Relaxed structures from a DFT study of these cases:
- an O vacancy with added F near the interface of amorphous HfO2 on amorphous InGaZn4O7
- an O vacancy near the interface of amorphous HfO2 on amorphous InGaZn4O7

They can include metastable forms and reference structures, such as a clean host or a free molecule. Learned potentials proposed many of the starting structures, and made any amorphous part.

A periodic cell (FGa11Hf40In11O157Zn44, net moment 1 μB), relaxed in r2SCAN:
264
Lattice="11 0 0 0 11 0 0 0 26.5684" pbc="T T T"
O 4.384 8.633 0.126
O 10.948 7.136 0.544
O 2.952 6.485 0.652
In 1.478 2.528 0.876
O 6.773 8.981 0.902
O 9.712 9.511 0.868
Zn 7.335 7.119 1.103
Zn 0.143 10.8 1.082
O 6.171 5.561 1.326
Zn 5.897 1.806 1.436
Zn 2.856 8.376 1.429
O 1.284 4.495 1.486
O 1.862 9.977 1.461
O 5.169 10.988 1.537
In 7.981 10.527 1.579
Zn 4.412 6.017 1.959
O 10.857 1.584 2.05
Zn 3.324 0.062 2.157
Zn 10.156 7.928 2.169
O 7.793 1.447 2.331
O 2.625 1.86 2.499
Zn 5.539 9.146 2.487
O 5.4 3.246 2.607
O 8.896 4.13 2.682
Zn 6.921 4.376 2.7
Ga 9.293 2.366 2.79
O 8.417 7.257 2.782
O 4.237 7.812 2.86
Zn 1.462 5.18 3.236
O 3.445 5.431 3.615
O 7.043 9.953 3.576
Zn 0.981 1.842 3.74
O 0.101 6.508 3.655
In 3.731 3.221 3.755
O 10.255 9.175 3.906
O 3.978 10.575 4.014
In 9.038 5.71 4.125
Zn 5.781 0.23 4.375
Zn 8.198 8.678 4.441
O 9.947 1.875 4.531
O 1.714 3.53 4.456
O 7.088 4.872 4.634
Ga 3.637 7.068 4.574
O 2.186 8.344 4.579
Zn 10.125 10.937 4.719
Ga 0.394 7.954 4.768
O 5.018 2.049 5.041
O 1.258 0.289 5.102
Ga 2.731 10.026 5.175
Zn 6.358 3.35 5.472
O 8.265 7.194 5.672
O 5.046 7.375 5.71
Zn 1.029 4.676 5.939
O 10.035 4.95 5.867
Zn 9.546 3.06 6.116
Zn 6.519 6.13 6.102
O 8.888 10.389 6.11
O 2.348 6.072 6.303
O 6.003 10.832 6.381
O 0.072 7.928 6.572
Ga 1.166 1.333 6.657
O 7.755 2.408 6.745
Zn 5.361 8.975 6.747
Zn 4.661 1.282 6.769
Ga 7.678 0.49 6.944
O 0.441 2.977 6.939
O 5.34 4.487 6.881
O 3.298 9.486 6.884
In 9.456 6.56 7.326
O 2.84 1.117 7.409
Zn 10.18 9.551 7.367
Zn 3.696 5.275 7.476
Zn 1.974 7.63 7.557
O 0.097 0.273 7.726
O 7.618 5.508 7.966
O 6.342 8.322 8.348
In 6.578 3.627 8.414
O 5.226 1.994 8.503
Ga 2.66 10.436 8.466
Zn 0.635 3.858 8.735
O 10.672 5.542 8.73
O 7.698 0.246 8.758
O 9.393 8.373 8.755
O 1.461 9.058 8.835
O 2.599 4.118 8.888
O 3.497 6.87 8.855
Zn 3.313 2.332 9.21
Ga 0.235 0.896 9.464
Zn 4.628 8.335 9.451
Zn 5.751 0.525 9.624
In 6.721 6.433 9.602
O 4.2 10.23 9.585
O 2.042 0.748 9.841
O 10.672 2.567 9.832
In 7.696 9.319 9.807
O 5.348 4.857 10.035
In 10.941 8.916 10.306
O 7.364 3.079 10.404
In 3.294 5.475 10.447
O 10.1 10.858 10.419
Zn 8.271 1.319 10.451
Ga 10.263 5.883 10.464
O 8.413 6.085 10.874
O 6.044 7.965 10.86
O 4.074 2.062 11.042
O 0.521 7.077 11.069
O 6.895 10.96 11.109
Zn 5.574 3.316 11.369
O 8.93 8.835 11.507
In 3.345 10.95 11.519
Zn 8.397 4.229 11.636
O 10.397 4.508 11.713
Zn 10.733 2.58 11.797
O 1.582 9.746 11.871
O 2.274 4.543 12.057
O 3.702 6.851 12.102
Zn 2.049 7.907 12.165
O 9.059 1.553 12.339
Zn 9.371 10.582 12.28
Zn 2.728 2.613 12.391
Zn 8.278 7.349 12.537
Ga 5.157 7.918 12.58
O 4.708 9.708 12.577
O 0.997 1.753 12.98
Zn 0.559 5.394 13.043
Zn 6.356 10.775 12.965
O 5.121 3.977 13.167
O 6.538 6.996 13.423
O 3.709 0.898 13.468
O 8.149 4.057 13.551
Zn 3.458 5.064 13.604
Zn 1.034 10.8 13.573
O 6.52 1.6 13.815
O 9.53 6.602 13.844
O 1.375 7.05 13.764
Ga 8.262 2.233 13.934
O 10.206 9.923 13.912
Zn 6.452 5.056 13.973
Zn 10.715 8.043 14.316
O 7.165 9.566 14.278
O 2.914 3.16 14.365
O 10.924 4.208 14.59
Zn 4.041 10.24 14.607
Hf 4.784 2.235 14.709
O 4.511 8.18 14.695
O 2.131 9.627 14.75
Hf 1.113 2.655 14.994
O 9.367 1.496 15.219
Hf 9.241 5.176 15.289
O 3.094 5.693 15.432
Hf 2.615 7.632 15.368
Hf 8.725 10.275 15.399
Hf 6.514 7.814 15.54
O 0.958 0.76 15.577
O 7.238 5.844 15.603
O 4.733 0.682 16.042
O 5.075 3.755 16.07
O 0.629 7.916 16.138
O 8.454 8.287 16.106
O 8.175 3.676 16.206
O 7.498 0.483 16.473
O 10.174 9.933 16.731
Hf 1.219 10.025 16.687
O 1.822 3.307 16.778
O 9.764 5.958 17.032
O 5.38 6.597 17.011
O 5.896 9.127 17.008
O 2.941 8.786 17.06
Hf 3.341 4.685 17.209
Hf 8.718 2.014 17.294
Hf 6.596 4.713 17.378
Hf 10.1 7.91 17.528
O 1.785 0.68 17.596
Hf 5.844 0.1 17.662
O 10.282 3.508 18.116
Hf 4.473 7.977 18.172
O 10.226 1.046 18.331
O 2.979 6.373 18.297
O 7.314 2.989 18.383
Hf 0.954 2.341 18.513
O 4.867 4.295 18.527
O 0.511 9.244 18.632
O 7.689 5.888 18.728
O 7.612 0.425 18.892
O 8.787 8.694 18.927
F 2.983 1.851 19.043
O 4.694 9.952 18.96
O 2.208 4.08 19.119
O 0.106 6.672 19.139
Hf 9.55 5.099 19.187
O 5.322 1.52 19.305
Hf 9.363 10.65 19.577
O 5.61 7.464 19.828
Hf 4.103 3.264 20.099
Hf 1.748 5.781 20.088
Hf 7.659 7.695 20.271
Hf 7.201 2.066 20.36
O 0.7 2.081 20.531
O 8.637 3.699 20.467
Hf 1.18 9.001 20.454
O 2.424 10.54 20.539
Hf 4.436 0.08 20.592
O 2.721 7.648 20.65
O 10.922 4.718 20.789
O 9.001 1.179 20.854
O 8.961 6.438 20.96
O 10.883 10.454 21.046
O 5.851 3.462 21.122
O 3.486 4.986 21.193
O 8.364 9.553 21.283
O 6.264 0.513 21.447
O 3.519 1.723 21.475
Hf 10.046 2.785 21.58
Hf 4.688 7.439 21.678
Hf 1.661 0.882 21.927
O 4.726 9.498 21.884
O 10.976 8.057 22.032
O 6.715 8.003 22.146
O 1.376 5.977 22.332
Hf 10.186 5.929 22.493
O 5.708 5.927 22.643
O 7.79 2.551 22.698
Hf 6.638 10.033 22.72
Hf 9.899 9.925 22.832
O 1.676 3.218 22.929
O 10.838 1.196 22.967
Hf 6.492 4.101 22.977
O 1.679 9.787 22.978
Hf 2.888 4.67 23.132
O 10.266 3.974 23.233
O 8.241 5.51 23.449
O 3.557 7.348 23.364
Hf 1.527 7.758 23.453
O 8.293 10.915 23.581
O 4.585 3.545 23.678
O 8.828 8.302 23.772
O 2.323 1.048 23.892
Hf 7.099 7.101 24.1
O 5.703 0.64 24.258
Hf 0.491 2.491 24.54
O 10.942 6.759 24.466
O 6.054 8.92 24.503
Hf 7.728 1.542 24.651
O 10.795 9.694 24.716
O 2.436 5.705 24.843
Hf 4.052 1.92 24.877
Zn 9.097 4.178 24.918
O 7.154 3.605 24.993
Hf 1.831 10.454 25.048
O 9.517 2.117 25.139
O 5.594 6.145 25.263
O 2.129 8.433 25.289
Hf 3.897 7.179 25.46
O 2.36 2.976 25.606
Hf 9.845 8.126 25.631
O 3.654 0.058 25.803
O 10.938 4.151 25.757
O 8.188 7.022 25.908
O 0.793 0.902 26.091
Hf 5.549 10.209 26.062
O 7.262 0.421 26.331
Zn 5.887 4.426 26.275
O 5.069 2.639 26.418
Hf 1.085 5.655 26.408

A periodic cell (FGa11Hf40In11O157Zn44, charge +1), relaxed in r2SCAN:
264
Lattice="11 0 0 0 11 0 0 0 26.5684" pbc="T T T"
O 4.385 8.619 0.121
O 10.949 7.126 0.545
O 2.952 6.469 0.644
In 1.487 2.518 0.87
O 6.772 8.974 0.902
O 9.712 9.503 0.868
Zn 7.333 7.112 1.106
Zn 0.145 10.793 1.075
O 6.17 5.553 1.32
Zn 5.892 1.799 1.443
Zn 2.854 8.365 1.42
O 1.289 4.484 1.482
O 1.863 9.968 1.452
O 5.168 10.979 1.537
In 7.981 10.521 1.576
O 10.86 1.576 2.039
Zn 4.409 5.998 1.955
Zn 3.321 0.049 2.162
Zn 10.16 7.92 2.173
O 7.791 1.442 2.321
O 2.624 1.849 2.497
Zn 5.54 9.141 2.49
O 5.39 3.245 2.601
O 8.894 4.121 2.671
Zn 6.92 4.364 2.694
Ga 9.294 2.358 2.777
O 8.417 7.248 2.78
O 4.238 7.802 2.846
Zn 1.458 5.166 3.237
O 3.44 5.424 3.616
O 7.045 9.946 3.577
Zn 0.978 1.83 3.735
O 0.099 6.495 3.655
In 3.727 3.211 3.757
O 10.256 9.16 3.907
O 3.978 10.557 4.016
In 9.04 5.695 4.118
Zn 5.779 0.219 4.377
Zn 8.195 8.657 4.427
O 9.945 1.863 4.519
O 1.71 3.516 4.458
O 7.088 4.86 4.628
Ga 3.646 7.069 4.552
O 2.187 8.329 4.581
Zn 10.122 10.925 4.706
Ga 0.395 7.938 4.77
O 5.017 2.037 5.039
O 1.256 0.277 5.103
Ga 2.726 10.013 5.176
Zn 6.355 3.341 5.463
O 8.264 7.181 5.669
O 5.043 7.365 5.704
Zn 1.024 4.654 5.944
O 10.032 4.932 5.864
Zn 9.542 3.043 6.105
Zn 6.518 6.12 6.088
O 8.895 10.391 6.11
O 2.329 6.049 6.325
O 6.002 10.824 6.387
O 0.069 7.917 6.575
Ga 1.164 1.314 6.662
O 7.752 2.398 6.745
Zn 5.361 8.967 6.734
Zn 4.657 1.275 6.768
Ga 7.679 0.482 6.941
O 0.428 2.951 6.949
O 5.343 4.479 6.879
O 3.292 9.472 6.887
In 9.459 6.538 7.315
O 2.84 1.106 7.416
Zn 10.169 9.537 7.355
Zn 3.695 5.257 7.466
Zn 1.967 7.605 7.561
O 0.126 0.234 7.746
O 7.627 5.489 7.966
O 6.346 8.309 8.339
In 6.587 3.611 8.403
O 5.228 1.985 8.509
Ga 2.657 10.416 8.466
Zn 0.634 3.839 8.739
O 10.671 5.525 8.731
O 7.711 0.234 8.758
O 9.391 8.359 8.756
O 2.598 4.1 8.892
O 3.507 6.847 8.865
O 1.486 9.017 8.867
Zn 3.313 2.315 9.203
Zn 4.627 8.324 9.423
Ga 0.248 0.875 9.476
Zn 5.777 0.501 9.593
In 6.718 6.419 9.586
O 4.218 10.222 9.572
In 7.693 9.304 9.8
O 2.054 0.727 9.851
O 10.702 2.547 9.869
O 5.354 4.843 10.039
In 10.924 8.888 10.291
O 7.367 3.066 10.402
In 3.303 5.443 10.442
O 10.119 10.839 10.443
Zn 8.28 1.315 10.454
Ga 10.243 5.856 10.457
O 6.049 7.959 10.847
O 8.399 6.07 10.88
O 4.051 2.076 11.055
O 0.493 7.054 11.1
O 6.904 10.958 11.112
Zn 5.576 3.302 11.357
O 8.918 8.823 11.509
In 3.382 10.962 11.499
Zn 8.392 4.209 11.639
O 10.391 4.493 11.721
Zn 10.745 2.565 11.832
O 1.626 9.735 11.858
O 2.263 4.548 12.072
O 3.714 6.833 12.118
Zn 2.071 7.891 12.107
Zn 9.329 10.573 12.276
O 9.065 1.552 12.356
Zn 2.726 2.613 12.427
Zn 8.254 7.335 12.528
Ga 5.163 7.934 12.541
O 4.713 9.72 12.575
Zn 0.555 5.471 12.993
Zn 6.357 10.791 12.969
O 0.977 1.723 13.094
O 5.118 3.972 13.159
O 6.503 7.008 13.44
O 3.723 0.925 13.477
Zn 1.023 10.745 13.472
O 8.153 4.061 13.56
Zn 3.473 5.095 13.59
O 6.547 1.609 13.837
O 9.523 6.619 13.836
O 1.371 7.143 13.756
O 10.204 9.95 13.918
Ga 8.292 2.237 13.965
Zn 6.441 5.052 13.981
Zn 10.687 8.066 14.324
O 7.166 9.573 14.28
O 2.907 3.189 14.392
O 10.954 4.289 14.569
Zn 4.026 10.292 14.636
Hf 4.809 2.264 14.707
O 4.475 8.271 14.726
O 2.052 9.806 14.864
Hf 1.092 2.76 14.999
O 9.456 1.515 15.226
Hf 9.22 5.189 15.275
Hf 2.605 7.685 15.344
O 3.104 5.765 15.412
Hf 8.721 10.27 15.401
Hf 6.503 7.828 15.537
O 7.236 5.852 15.605
O 5.096 3.798 16.041
O 4.758 0.72 16.053
O 0.846 0.99 16.088
O 8.446 8.283 16.099
O 8.19 3.657 16.195
O 0.626 7.943 16.157
O 7.527 0.516 16.449
O 10.165 9.912 16.741
O 1.786 3.46 16.771
Hf 1.186 9.975 16.797
O 9.757 5.948 17.02
O 5.359 6.608 16.998
O 5.913 9.143 17.011
O 2.919 8.799 17.086
O 1.86 0.905 17.176
Hf 3.359 4.753 17.198
Hf 8.755 2.016 17.321
Hf 6.606 4.712 17.379
Hf 10.075 7.88 17.544
Hf 5.87 0.122 17.658
O 10.268 3.504 18.138
Hf 4.483 7.991 18.175
O 10.31 1.012 18.34
O 2.983 6.391 18.324
O 7.344 3.014 18.391
Hf 0.954 2.387 18.489
O 4.872 4.293 18.503
O 7.687 5.912 18.719
O 0.53 9.253 18.667
O 7.651 0.471 18.862
O 8.79 8.706 18.924
O 4.693 9.975 18.939
F 2.939 1.764 18.959
O 2.227 4.061 19.133
O 0.092 6.666 19.131
Hf 9.528 5.109 19.211
O 5.321 1.532 19.286
Hf 9.373 10.656 19.601
O 5.607 7.487 19.827
Hf 4.092 3.239 20.064
Hf 1.745 5.768 20.11
Hf 7.656 7.717 20.283
Hf 7.199 2.086 20.376
O 0.707 2.093 20.504
O 8.631 3.721 20.496
Hf 1.187 8.995 20.514
O 2.423 10.539 20.537
Hf 4.436 0.075 20.584
O 2.711 7.634 20.68
O 9.009 1.203 20.841
O 10.922 4.72 20.787
O 8.955 6.448 20.957
O 5.83 3.471 21.106
O 10.882 10.46 21.061
O 3.472 4.959 21.194
O 8.367 9.561 21.274
O 6.267 0.507 21.422
O 3.508 1.73 21.426
Hf 10.067 2.796 21.577
Hf 4.687 7.441 21.688
Hf 1.653 0.893 21.918
O 4.718 9.505 21.881
O 10.97 8.038 22.04
O 6.714 8.017 22.15
O 1.371 5.957 22.337
Hf 10.167 5.935 22.51
O 5.712 5.931 22.627
O 7.753 2.538 22.684
Hf 6.624 10.046 22.732
O 1.656 3.181 22.906
Hf 9.9 9.917 22.851
O 10.835 1.198 22.959
Hf 6.478 4.101 22.972
O 1.663 9.757 22.958
Hf 2.87 4.635 23.128
O 10.259 3.975 23.235
O 8.238 5.511 23.445
O 3.564 7.353 23.37
Hf 1.53 7.731 23.465
O 8.292 10.915 23.574
O 4.578 3.531 23.669
O 8.834 8.296 23.772
O 2.347 1.018 23.868
Hf 7.099 7.102 24.103
O 5.703 0.622 24.238
Hf 0.479 2.48 24.544
O 10.934 6.748 24.47
O 6.055 8.915 24.504
Hf 7.717 1.54 24.652
O 10.795 9.694 24.725
O 2.426 5.702 24.827
Hf 4.055 1.907 24.877
Zn 9.093 4.174 24.924
O 7.155 3.604 24.984
Hf 1.837 10.443 25.039
O 9.51 2.109 25.133
O 5.597 6.131 25.251
O 2.127 8.423 25.292
Hf 3.9 7.163 25.46
O 2.36 2.967 25.585
Hf 9.844 8.122 25.643
O 3.655 0.051 25.804
O 10.937 4.139 25.755
O 8.186 7.02 25.908
O 0.8 0.896 26.077
Hf 5.548 10.196 26.069
O 7.26 0.41 26.321
Zn 5.894 4.416 26.276
O 5.082 2.624 26.409
Hf 1.085 5.646 26.408

A periodic cell (FGa11Hf40In11O157Zn44, charge -1), relaxed in r2SCAN:
264
Lattice="11 0 0 0 11 0 0 0 26.5684" pbc="T T T"
O 4.375 8.582 0.127
O 2.936 6.449 0.642
O 10.952 7.098 0.562
In 1.489 2.49 0.832
O 6.759 8.94 0.923
O 9.706 9.474 0.892
Zn 0.152 10.762 1.037
Zn 7.329 7.081 1.117
O 6.162 5.522 1.332
Zn 5.897 1.763 1.428
Zn 2.841 8.345 1.43
O 1.294 4.454 1.452
O 1.832 9.931 1.546
O 5.161 10.947 1.538
In 7.975 10.486 1.594
O 10.863 1.558 2.015
Zn 4.41 6.01 1.961
Zn 3.316 0.027 2.156
Zn 10.164 7.909 2.185
O 7.805 1.417 2.322
O 2.631 1.838 2.467
Zn 5.523 9.115 2.515
O 5.423 3.191 2.618
O 8.898 4.107 2.683
Zn 6.923 4.344 2.705
Ga 9.303 2.342 2.769
O 8.419 7.236 2.786
O 4.213 7.783 2.876
Zn 1.464 5.154 3.197
O 3.446 5.394 3.597
O 7.032 9.935 3.587
Zn 0.986 1.815 3.704
In 3.735 3.193 3.738
O 0.114 6.492 3.657
O 10.245 9.158 3.925
O 3.978 10.572 4.02
In 9.038 5.696 4.124
Zn 5.776 0.21 4.402
O 1.71 3.505 4.426
O 9.959 1.864 4.514
Zn 8.2 8.68 4.46
O 7.086 4.868 4.633
Ga 3.598 7.017 4.613
O 2.182 8.345 4.58
Zn 10.131 10.928 4.726
Ga 0.399 7.942 4.774
O 1.261 0.287 5.094
O 5.017 2.045 5.051
Ga 2.729 10.02 5.176
Zn 6.359 3.347 5.48
O 8.268 7.19 5.673
O 5.035 7.369 5.712
Zn 1.042 4.679 5.897
O 10.04 4.949 5.863
Zn 9.556 3.053 6.103
Zn 6.515 6.136 6.097
O 8.88 10.385 6.108
O 2.375 6.083 6.218
O 5.989 10.819 6.4
Ga 1.179 1.346 6.641
O 0.09 7.937 6.585
O 7.763 2.408 6.734
Zn 4.674 1.29 6.785
Zn 5.309 8.947 6.818
Ga 7.669 0.488 6.946
O 0.464 2.997 6.921
O 5.339 4.492 6.88
O 3.271 9.484 6.899
In 9.455 6.576 7.325
O 2.847 1.123 7.398
Zn 10.189 9.57 7.375
Zn 3.71 5.328 7.461
Zn 1.993 7.678 7.551
O 0.073 0.318 7.704
O 7.614 5.537 7.969
In 6.573 3.667 8.429
O 6.272 8.336 8.408
O 5.224 2.024 8.514
Ga 2.668 10.464 8.489
Zn 0.634 3.898 8.711
O 10.692 5.59 8.714
O 7.678 0.27 8.759
O 3.479 6.894 8.766
O 9.372 8.405 8.753
O 1.437 9.115 8.849
O 2.591 4.166 8.902
Zn 3.308 2.38 9.209
Ga 0.233 0.95 9.439
Zn 5.742 0.552 9.642
In 6.732 6.503 9.603
O 4.188 10.252 9.632
Zn 4.561 8.315 9.666
O 2.038 0.808 9.822
O 10.656 2.62 9.804
In 7.688 9.367 9.838
O 5.349 4.935 10.05
In 10.911 8.979 10.309
Zn 8.283 1.371 10.446
O 7.364 3.135 10.409
In 3.285 5.552 10.433
Ga 10.284 5.95 10.447
O 10.08 10.932 10.392
O 8.441 6.135 10.857
O 6.211 8.068 10.927
O 4.061 2.147 11.037
O 6.911 0.04 11.122
O 0.536 7.144 11.05
Zn 5.567 3.384 11.377
In 3.33 0.038 11.544
O 8.982 8.905 11.516
Zn 8.434 4.29 11.622
O 3.735 7.321 11.594
O 10.455 4.578 11.686
Zn 10.762 2.648 11.771
O 1.553 9.896 11.933
Zn 2.032 8.045 12.133
O 2.408 4.693 12.166
O 9.087 1.626 12.33
Zn 9.44 10.659 12.287
Zn 2.765 2.696 12.452
Zn 8.276 7.415 12.521
Ga 5.17 8.023 12.599
O 4.747 9.832 12.623
O 1.029 1.869 12.955
Zn 0.589 5.476 13.042
Zn 6.423 10.841 12.985
O 5.114 3.999 13.196
O 3.728 1.023 13.449
O 6.534 7.022 13.4
O 8.156 4.127 13.53
O 1.454 7.133 13.725
Zn 1.059 10.883 13.703
Zn 3.462 4.97 13.824
O 9.558 6.693 13.835
O 6.564 1.651 13.851
Ga 8.297 2.308 13.92
O 10.221 9.982 13.92
Zn 6.456 5.094 13.982
Zn 10.764 8.118 14.318
O 7.203 9.605 14.29
O 2.907 3.163 14.546
O 10.891 4.276 14.524
O 4.517 8.148 14.616
Zn 4.075 10.289 14.583
Hf 4.815 2.239 14.748
O 2.216 9.709 14.852
Hf 1.031 2.675 15.012
O 9.394 1.573 15.213
Hf 9.264 5.263 15.282
Hf 2.601 7.696 15.403
Hf 8.777 10.308 15.431
O 3.067 5.731 15.526
Hf 6.534 7.862 15.523
O 1.004 0.813 15.585
O 7.269 5.915 15.584
O 4.782 0.642 15.999
O 5.13 3.834 16.041
O 0.654 7.927 16.122
O 8.481 8.339 16.131
O 8.185 3.757 16.191
O 7.544 0.486 16.534
O 10.263 9.962 16.712
O 1.516 3.44 16.808
Hf 1.32 10.227 16.864
O 5.422 6.656 16.974
O 5.874 9.134 17
O 9.801 5.981 17.053
O 2.941 8.768 17.14
Hf 3.308 4.536 17.202
Hf 8.706 2.106 17.254
Hf 6.582 4.778 17.366
Hf 10.154 7.945 17.51
Hf 5.852 0.065 17.675
F 3.631 2.547 17.856
O 1.831 0.628 18.124
O 10.152 3.484 18.156
Hf 4.466 7.915 18.188
O 10.131 1.021 18.297
O 7.221 2.913 18.341
O 2.953 6.243 18.34
Hf 0.879 2.302 18.503
O 4.943 4.519 18.565
O 7.702 5.906 18.735
O 0.482 9.226 18.658
O 8.805 8.66 18.936
O 7.503 0.271 19
O 4.702 9.893 18.984
O 2.196 3.882 19.244
Hf 9.544 5.114 19.201
O 0.14 6.661 19.202
O 5.245 1.442 19.313
Hf 9.339 10.617 19.569
O 5.61 7.426 19.839
Hf 4.168 3.209 19.915
Hf 1.78 5.688 20.094
Hf 7.166 1.983 20.337
Hf 7.653 7.666 20.264
O 0.574 2.025 20.519
O 8.572 3.66 20.452
Hf 1.125 8.877 20.471
Hf 4.396 10.982 20.605
O 2.707 7.565 20.682
O 2.418 10.375 20.65
O 10.871 4.668 20.809
O 8.957 1.124 20.855
O 8.929 6.394 20.977
O 3.329 1.71 21.106
O 5.825 3.38 21.103
O 10.854 10.378 21.05
O 3.515 4.938 21.198
O 8.335 9.502 21.307
O 6.187 0.493 21.506
Hf 9.956 2.753 21.581
Hf 4.681 7.341 21.681
Hf 1.583 0.833 21.852
O 4.737 9.408 21.894
O 10.943 7.936 22.044
O 6.713 7.917 22.161
O 1.375 5.877 22.341
Hf 10.168 5.879 22.488
O 7.818 2.503 22.701
O 5.703 5.848 22.678
Hf 6.644 9.96 22.706
O 1.663 3.092 22.892
Hf 9.918 9.857 22.867
O 10.825 1.112 23.001
Hf 6.471 4.018 22.951
O 1.509 9.672 22.992
Hf 2.875 4.55 23.098
O 10.266 3.909 23.253
O 3.57 7.334 23.379
O 8.248 5.45 23.462
Hf 1.53 7.651 23.456
O 4.574 3.429 23.635
O 8.29 10.857 23.588
O 2.485 0.884 23.738
O 8.837 8.234 23.789
Hf 7.096 7.038 24.109
O 5.697 0.591 24.294
Hf 0.439 2.468 24.521
O 10.951 6.702 24.5
O 6.076 8.875 24.514
Hf 7.718 1.476 24.657
O 2.443 5.646 24.813
O 10.742 9.682 24.79
Hf 4.052 1.836 24.877
Zn 9.062 4.138 24.922
O 7.116 3.542 24.981
Hf 1.819 10.403 24.97
O 9.489 2.084 25.172
O 5.589 6.101 25.283
O 2.117 8.395 25.282
O 2.331 2.901 25.524
Hf 3.893 7.129 25.459
Hf 9.838 8.08 25.655
O 10.92 4.113 25.762
O 3.623 10.998 25.825
O 8.182 6.968 25.926
O 0.81 0.862 26.038
Hf 5.537 10.157 26.073
O 7.255 0.375 26.345
Zn 5.869 4.375 26.281
O 5.028 2.606 26.435
Hf 1.077 5.628 26.38
